Relaxed structures from a DFT study of TiCl4 adsorbed on Si-terminated C54-TiSi2(111) precovered with 10.3 Cl per nm²

They can include metastable forms and reference structures, such as a clean host or a free molecule. Learned potentials proposed many of the starting structures, and made any amorphous part.

A slab (Cl18Si48Ti25), relaxed in rev-vdW-DF2 with the first 30 atoms held:
91
Lattice="11.8869 0 0 -3.2621 11.4608 0 0 0 27.5" pbc="T T F"
Si 0.07 2.651 6
Si 6.014 2.651 6
Si 2.945 6.471 6
Si 8.889 6.471 6
Si -0.123 10.292 6
Si 5.82 10.292 6
Si 3.042 1.896 6.934
Si 8.986 1.896 6.934
Si -0.026 5.716 6.934
Si 5.917 5.716 6.934
Si 2.849 9.536 6.934
Si 8.792 9.536 6.934
Ti 5.072 0.384 7.256
Ti 11.016 0.384 7.256
Ti 2.004 4.204 7.256
Ti 7.947 4.204 7.256
Ti -1.065 8.024 7.256
Ti 4.879 8.024 7.256
Ti -0.968 3.448 8.19
Ti 4.975 3.448 8.19
Ti 1.907 7.269 8.19
Ti 7.85 7.269 8.19
Ti -1.162 11.089 8.19
Ti 4.782 11.089 8.19
Si 1.062 1.936 8.512
Si 7.005 1.936 8.512
Si 3.937 5.757 8.512
Si 9.88 5.757 8.512
Si 0.868 9.577 8.512
Si 6.812 9.577 8.512
Si 9.94 1.196 9.417
Si 0.929 5.039 9.423
Si 6.887 4.977 9.421
Si -2.125 8.845 9.431
Si 3.802 8.859 9.424
Si 3.977 1.202 9.458
Si 5.754 7.292 9.649
Si 2.881 3.489 9.67
Si 8.897 3.457 9.732
Si -0.138 7.268 9.701
Si 2.71 11.132 9.706
Si 8.638 11.084 9.661
Si -0.037 2.669 10.562
Si -0.251 10.331 10.574
Si 6.021 2.688 10.742
Si 8.932 6.534 10.72
Si 5.714 10.323 10.734
Si 2.91 6.559 10.755
Ti 4.866 5.001 11.035
Ti 7.701 8.739 10.955
Ti 1.78 8.869 11.024
Ti 8.026 1.211 11.08
Ti -1.024 4.956 11.111
Ti 1.991 1.152 11.209
Si 6.808 6.37 11.749
Ti 10.877 0.357 11.886
Si 3.935 2.808 11.866
Ti 1.799 4.143 11.933
Ti 4.787 8.019 11.91
Ti -1.124 8.061 11.915
Ti 4.916 0.392 11.956
Ti 7.897 4.08 11.983
Si 0.878 6.567 12.001
Si -2.301 10.265 11.952
Si 3.723 10.328 12.142
Si 10.061 2.706 12.227
Si 0.397 2.275 13.128
Si 0.5 9.609 13.176
Cl 6.866 8.059 13.321
Cl 2.952 0.314 13.506
Si 4.309 5.34 13.497
Si 10.293 5.487 13.544
Si 7.715 1.952 13.777
Si 4.838 11.087 14.043
Cl 3.781 7.423 14.132
Cl 5.587 1.527 14.248
Cl 8.201 5.158 14.204
Cl -1.833 7.628 14.212
Cl 7.007 11.002 14.174
Cl 2.369 4.602 14.285
Cl 0.627 1.82 15.183
Cl 1.022 9.348 15.179
Cl 5.336 4.821 15.254
Cl -0.694 4.893 15.322
Cl 8.497 2.424 15.669
Cl 4.332 10.42 15.94
Cl -2.35 10.18 16.712
Cl 6.958 7.733 16.842
Ti 8.673 8.569 17.904
Cl -1.715 7.015 18.194
Cl 8.026 9.355 19.83

A slab (Cl18Si48Ti25), relaxed in rev-vdW-DF2 with the first 30 atoms held:
91
Lattice="11.8869 0 0 -3.2621 11.4608 0 0 0 27.5" pbc="T T F"
Si 0.07 2.651 6
Si 6.014 2.651 6
Si 2.945 6.471 6
Si 8.889 6.471 6
Si -0.123 10.292 6
Si 5.82 10.292 6
Si 3.042 1.896 6.934
Si 8.986 1.896 6.934
Si -0.026 5.716 6.934
Si 5.917 5.716 6.934
Si 2.849 9.536 6.934
Si 8.792 9.536 6.934
Ti 5.072 0.384 7.256
Ti 11.016 0.384 7.256
Ti 2.004 4.204 7.256
Ti 7.947 4.204 7.256
Ti -1.065 8.024 7.256
Ti 4.879 8.024 7.256
Ti -0.968 3.448 8.19
Ti 4.975 3.448 8.19
Ti 1.907 7.269 8.19
Ti 7.85 7.269 8.19
Ti -1.162 11.089 8.19
Ti 4.782 11.089 8.19
Si 1.062 1.936 8.512
Si 7.005 1.936 8.512
Si 3.937 5.757 8.512
Si 9.88 5.757 8.512
Si 0.868 9.577 8.512
Si 6.812 9.577 8.512
Si 9.94 1.196 9.416
Si 0.928 5.04 9.424
Si 6.888 4.979 9.421
Si -2.127 8.844 9.431
Si 3.803 8.858 9.423
Si 3.976 1.202 9.457
Si 2.879 3.491 9.668
Si 8.897 3.458 9.731
Si -0.137 7.267 9.703
Si 5.755 7.291 9.65
Si 2.71 11.132 9.705
Si 8.637 11.083 9.661
Si -0.036 2.67 10.56
Si -0.252 10.332 10.573
Si 6.023 2.688 10.74
Si 8.931 6.532 10.721
Si 5.713 10.322 10.735
Si 2.91 6.557 10.755
Ti 4.868 5 11.036
Ti 7.701 8.739 10.959
Ti 1.781 8.868 11.018
Ti 8.025 1.21 11.078
Ti -1.021 4.957 11.117
Ti 1.989 1.151 11.209
Si 6.807 6.372 11.755
Ti 10.876 0.357 11.884
Si 3.934 2.805 11.858
Ti 1.801 4.144 11.935
Ti 4.785 8.019 11.911
Ti -1.125 8.059 11.914
Ti 4.915 0.393 11.955
Ti 7.896 4.08 11.982
Si 0.883 6.569 12.009
Si -2.302 10.266 11.95
Si 3.719 10.328 12.14
Si 10.056 2.705 12.222
Si 0.389 2.281 13.125
Si 0.499 9.611 13.161
Cl 6.858 8.053 13.338
Cl 2.953 0.312 13.514
Si 4.319 5.334 13.503
Si 10.308 5.501 13.554
Si 7.717 1.95 13.773
Si 4.833 11.084 14.043
Cl 3.76 7.413 14.121
Cl 5.587 1.542 14.24
Cl 8.218 5.153 14.204
Cl -1.836 7.639 14.211
Cl 7.003 11.004 14.172
Cl 2.394 4.562 14.292
Cl 0.598 1.829 15.181
Cl 1.053 9.326 15.155
Cl -0.674 4.931 15.338
Cl 5.355 4.851 15.266
Cl 8.502 2.419 15.664
Cl 4.326 10.418 15.94
Cl -2.36 10.044 16.705
Cl 3.565 0.936 17.236
Ti -0.885 10.801 18.131
Cl 0.418 9.178 18.785
Cl 1.318 0.142 19.857

A slab (Cl18Si48Ti25), relaxed in rev-vdW-DF2 with the first 30 atoms held:
91
Lattice="11.8869 0 0 -3.2621 11.4608 0 0 0 27.5" pbc="T T F"
Si 0.07 2.651 6
Si 6.014 2.651 6
Si 2.945 6.471 6
Si 8.889 6.471 6
Si -0.123 10.292 6
Si 5.82 10.292 6
Si 3.042 1.896 6.934
Si 8.986 1.896 6.934
Si -0.026 5.716 6.934
Si 5.917 5.716 6.934
Si 2.849 9.536 6.934
Si 8.792 9.536 6.934
Ti 5.072 0.384 7.256
Ti 11.016 0.384 7.256
Ti 2.004 4.204 7.256
Ti 7.947 4.204 7.256
Ti -1.065 8.024 7.256
Ti 4.879 8.024 7.256
Ti -0.968 3.448 8.19
Ti 4.975 3.448 8.19
Ti 1.907 7.269 8.19
Ti 7.85 7.269 8.19
Ti -1.162 11.089 8.19
Ti 4.782 11.089 8.19
Si 1.062 1.936 8.512
Si 7.005 1.936 8.512
Si 3.937 5.757 8.512
Si 9.88 5.757 8.512
Si 0.868 9.577 8.512
Si 6.812 9.577 8.512
Si 9.878 1.21 9.426
Si 3.97 1.255 9.437
Si 0.898 5.04 9.428
Si 6.873 5.06 9.415
Si -2.184 8.868 9.437
Si 3.807 8.853 9.447
Si 2.906 3.54 9.68
Si 8.829 3.531 9.664
Si -0.215 7.311 9.667
Si 5.81 7.273 9.697
Si 2.692 11.122 9.7
Si 8.603 11.147 9.694
Si 0.074 2.716 10.546
Si -0.174 10.399 10.55
Si 6.008 2.699 10.554
Si 8.815 6.49 10.617
Si 5.732 10.29 10.577
Si 2.943 6.513 10.707
Ti 1.771 8.847 11.011
Ti -1.05 4.962 11.144
Ti 4.937 4.975 11.083
Ti 7.953 1.087 11.171
Ti 2.066 1.242 11.241
Ti 7.753 8.772 11.184
Si 9.917 2.631 11.81
Si 0.894 6.589 11.942
Ti 4.769 8.005 11.863
Ti 10.91 0.294 12.035
Ti 4.984 0.378 11.977
Si 4.037 2.794 11.968
Ti 7.87 4.085 11.984
Ti 1.878 4.162 11.96
Ti -1.169 8.02 11.963
Si -2.152 10.364 12.022
Si 6.838 6.417 12.107
Si 3.682 10.231 12.145
Si 6.074 2.626 13.189
Si 6.125 9.605 13.246
Si 0.455 2.05 13.296
Cl -0.14 4.23 13.4
Si 0.156 9.72 13.374
Cl 8.954 0.408 13.544
Cl 3.084 0.523 13.509
Si 4.52 5.579 13.533
Si 9.135 5.812 13.475
Cl 8.826 8.066 13.518
Cl 3.586 7.53 14.022
Cl 0.249 7.079 14.053
Cl -3.089 10.901 14.171
Cl 2.874 10.862 14.152
Cl 2.813 4.495 14.39
Cl 8.755 3.402 14.495
Cl 5.831 5.67 15.182
Cl 5.701 2.388 15.256
Cl 6.246 9.254 15.297
Cl 0.87 2.135 15.36
Cl 0.102 9.732 15.488
Ti 9.229 5.207 16.137
Cl -0.592 4.85 16.731
Cl 8.918 7.322 16.656
Cl 7.909 4.164 17.567

A slab (Cl18Si48Ti25), relaxed in rev-vdW-DF2 with the first 30 atoms held:
91
Lattice="11.8869 0 0 -3.2621 11.4608 0 0 0 27.5" pbc="T T F"
Si 0.07 2.651 6
Si 6.014 2.651 6
Si 2.945 6.471 6
Si 8.889 6.471 6
Si -0.123 10.292 6
Si 5.82 10.292 6
Si 3.042 1.896 6.934
Si 8.986 1.896 6.934
Si -0.026 5.716 6.934
Si 5.917 5.716 6.934
Si 2.849 9.536 6.934
Si 8.792 9.536 6.934
Ti 5.072 0.384 7.256
Ti 11.016 0.384 7.256
Ti 2.004 4.204 7.256
Ti 7.947 4.204 7.256
Ti -1.065 8.024 7.256
Ti 4.879 8.024 7.256
Ti -0.968 3.448 8.19
Ti 4.975 3.448 8.19
Ti 1.907 7.269 8.19
Ti 7.85 7.269 8.19
Ti -1.162 11.089 8.19
Ti 4.782 11.089 8.19
Si 1.062 1.936 8.512
Si 7.005 1.936 8.512
Si 3.937 5.757 8.512
Si 9.88 5.757 8.512
Si 0.868 9.577 8.512
Si 6.812 9.577 8.512
Si 9.945 1.189 9.422
Si 0.934 5.014 9.427
Si 6.892 4.983 9.428
Si -2.126 8.839 9.432
Si 3.796 8.878 9.424
Si 3.968 1.21 9.457
Si 8.902 3.445 9.727
Si 2.912 3.485 9.687
Si -0.151 7.251 9.669
Si 5.755 7.3 9.669
Si 2.7 11.139 9.687
Si 8.627 11.086 9.707
Si -0.018 2.655 10.569
Si -0.262 10.32 10.563
Si 8.92 6.5 10.717
Si 5.748 10.337 10.655
Si 6.006 2.678 10.752
Si 2.965 6.592 10.787
Ti 4.868 4.985 11.036
Ti 7.723 8.727 10.956
Ti 1.763 8.863 11.009
Ti 8.01 1.188 11.08
Ti -1.028 4.928 11.118
Ti 2.02 1.143 11.227
Si 6.791 6.368 11.775
Ti 4.889 0.389 11.942
Si 3.943 2.809 11.93
Ti 1.832 4.151 11.923
Si 0.87 6.551 11.921
Ti -1.115 8.043 11.881
Ti 4.857 8.128 11.94
Ti 10.878 0.278 12.007
Ti 7.919 4.097 11.954
Si 3.668 10.329 12.035
Si -2.308 10.194 12.102
Si 10.079 2.681 12.232
Si 0.42 2.321 13.156
Si 0.478 9.59 13.152
Cl 6.972 7.975 13.347
Si 5.585 10.79 13.344
Cl 2.98 0.304 13.521
Si 4.266 5.357 13.477
Si 7.828 1.665 13.582
Si 10.266 5.418 13.571
Cl 8.637 10.632 14.088
Cl 2.225 4.853 14.234
Cl 8.149 5.025 14.23
Cl 3.947 7.434 14.184
Cl -1.823 7.547 14.183
Cl 5.791 1.226 14.269
Cl 1.134 9.316 15.115
Cl 0.768 2.024 15.221
Cl 5.2 4.572 15.184
Cl 8.718 2.114 15.402
Cl -0.786 4.856 15.392
Cl 5.41 10.27 15.391
Cl -2.354 9.676 17.271
Cl 0.305 7.459 18.137
Cl 0.79 11.01 18.318
Ti -0.635 9.379 18.582
Cl -1.322 9.367 20.649

A slab (Cl18Si48Ti25), relaxed in rev-vdW-DF2 with the first 30 atoms held:
91
Lattice="11.8869 0 0 -3.2621 11.4608 0 0 0 27.5" pbc="T T F"
Si 0.07 2.651 6
Si 6.014 2.651 6
Si 2.945 6.471 6
Si 8.889 6.471 6
Si -0.123 10.292 6
Si 5.82 10.292 6
Si 3.042 1.896 6.934
Si 8.986 1.896 6.934
Si -0.026 5.716 6.934
Si 5.917 5.716 6.934
Si 2.849 9.536 6.934
Si 8.792 9.536 6.934
Ti 5.072 0.384 7.256
Ti 11.016 0.384 7.256
Ti 2.004 4.204 7.256
Ti 7.947 4.204 7.256
Ti -1.065 8.024 7.256
Ti 4.879 8.024 7.256
Ti -0.968 3.448 8.19
Ti 4.975 3.448 8.19
Ti 1.907 7.269 8.19
Ti 7.85 7.269 8.19
Ti -1.162 11.089 8.19
Ti 4.782 11.089 8.19
Si 1.062 1.936 8.512
Si 7.005 1.936 8.512
Si 3.937 5.757 8.512
Si 9.88 5.757 8.512
Si 0.868 9.577 8.512
Si 6.812 9.577 8.512
Si 9.906 1.211 9.404
Si 3.97 1.256 9.435
Si 0.905 5.051 9.438
Si 6.875 5.057 9.398
Si -2.179 8.872 9.444
Si 3.779 8.853 9.473
Si 2.894 3.527 9.664
Si 8.807 3.521 9.665
Si -0.213 7.319 9.68
Si 5.78 7.282 9.683
Si 2.686 11.142 9.696
Si 8.632 11.149 9.7
Si 0.079 2.718 10.545
Si 5.993 2.686 10.619
Si 2.873 6.469 10.626
Si 8.812 6.486 10.614
Si 5.783 10.314 10.567
Si -0.142 10.38 10.573
Ti 4.903 4.991 10.964
Ti 7.999 1.102 11.082
Ti -1.065 4.947 11.139
Ti 2.069 1.231 11.23
Ti 1.831 8.838 11.222
Ti 7.763 8.777 11.188
Si 9.915 2.632 11.79
Ti 1.842 4.208 11.934
Ti 4.7 7.966 11.893
Ti 10.945 0.298 12.034
Ti 5.003 0.428 11.974
Si 3.988 2.827 11.976
Ti 7.827 4.063 12.009
Si 0.841 6.586 11.995
Ti -1.203 8.014 11.982
Si 6.813 6.417 12.058
Si -2.13 10.358 12.059
Si 3.765 10.36 12.091
Si 6.097 9.585 13.244
Si 0.504 2.061 13.287
Si 0.228 9.718 13.333
Si 5.904 2.879 13.392
Cl -0.168 4.203 13.416
Si 4.717 5.257 13.444
Cl 9.011 0.433 13.515
Cl 3.096 0.522 13.509
Si 9.027 5.797 13.518
Cl 2.913 7.942 13.508
Cl 8.761 8.055 13.507
Cl -0.083 7.027 14.093
Cl 2.927 11.154 14.083
Cl -3.081 10.887 14.193
Cl 2.766 4.765 14.298
Cl 8.72 3.366 14.562
Cl 5.595 5.998 15.189
Cl 0.997 2.154 15.332
Cl 6.17 9.302 15.309
Cl 5.499 2.57 15.441
Cl 0.349 9.713 15.436
Ti 9.179 5.211 16.167
Cl 9.01 7.36 16.635
Cl -0.682 4.71 16.802
Cl 7.737 4.332 17.58

A slab (Cl14Si48Ti24), relaxed in rev-vdW-DF2 with the first 30 atoms held:
86
Lattice="11.8869 0 0 -3.2621 11.4608 0 0 0 27.5" pbc="T T F"
Si 0.07 2.651 6
Si 6.014 2.651 6
Si 2.945 6.471 6
Si 8.889 6.471 6
Si -0.123 10.292 6
Si 5.82 10.292 6
Si 3.042 1.896 6.934
Si 8.986 1.896 6.934
Si -0.026 5.716 6.934
Si 5.917 5.716 6.934
Si 2.849 9.536 6.934
Si 8.792 9.536 6.934
Ti 5.072 0.384 7.256
Ti 11.016 0.384 7.256
Ti 2.004 4.204 7.256
Ti 7.947 4.204 7.256
Ti -1.065 8.024 7.256
Ti 4.879 8.024 7.256
Ti -0.968 3.448 8.19
Ti 4.975 3.448 8.19
Ti 1.907 7.269 8.19
Ti 7.85 7.269 8.19
Ti -1.162 11.089 8.19
Ti 4.782 11.089 8.19
Si 1.062 1.936 8.512
Si 7.005 1.936 8.512
Si 3.937 5.757 8.512
Si 9.88 5.757 8.512
Si 0.868 9.577 8.512
Si 6.812 9.577 8.512
Si 9.94 1.198 9.417
Si 0.929 5.04 9.424
Si 6.888 4.98 9.421
Si -2.127 8.843 9.432
Si 3.802 8.859 9.423
Si 3.978 1.2 9.458
Si 5.754 7.292 9.65
Si 2.877 3.489 9.667
Si 8.899 3.459 9.731
Si -0.137 7.268 9.704
Si 2.712 11.133 9.706
Si 8.636 11.085 9.659
Si -0.035 2.67 10.564
Si -0.25 10.33 10.572
Si 6.026 2.691 10.739
Si 8.93 6.532 10.722
Si 5.715 10.323 10.735
Si 2.908 6.557 10.753
Ti 4.867 5.001 11.034
Ti 7.7 8.737 10.959
Ti 1.779 8.867 11.02
Ti 8.028 1.214 11.082
Ti -1.022 4.959 11.112
Ti 1.99 1.15 11.206
Si 6.806 6.369 11.754
Ti 10.876 0.356 11.884
Si 3.937 2.806 11.853
Ti 1.798 4.138 11.938
Ti 4.785 8.019 11.909
Ti -1.123 8.058 11.918
Si -2.301 10.264 11.943
Ti 4.917 0.393 11.954
Ti 7.9 4.08 11.98
Si 0.884 6.567 12.012
Si 3.718 10.327 12.135
Si 10.068 2.708 12.229
Si 0.4 2.262 13.135
Si 0.503 9.611 13.172
Cl 6.853 8.046 13.339
Cl 2.954 0.319 13.493
Si 4.32 5.342 13.499
Si 10.314 5.499 13.551
Si 7.715 1.938 13.773
Si 4.838 11.073 14.038
Cl 3.737 7.418 14.112
Cl 5.586 1.544 14.247
Cl 8.225 5.147 14.202
Cl -1.836 7.64 14.22
Cl 7.01 10.995 14.169
Cl 2.405 4.55 14.292
Cl 0.62 1.782 15.189
Cl 1.011 9.371 15.182
Cl -0.664 4.917 15.329
Cl 5.366 4.885 15.262
Cl 8.507 2.413 15.66
Cl 4.338 10.395 15.93
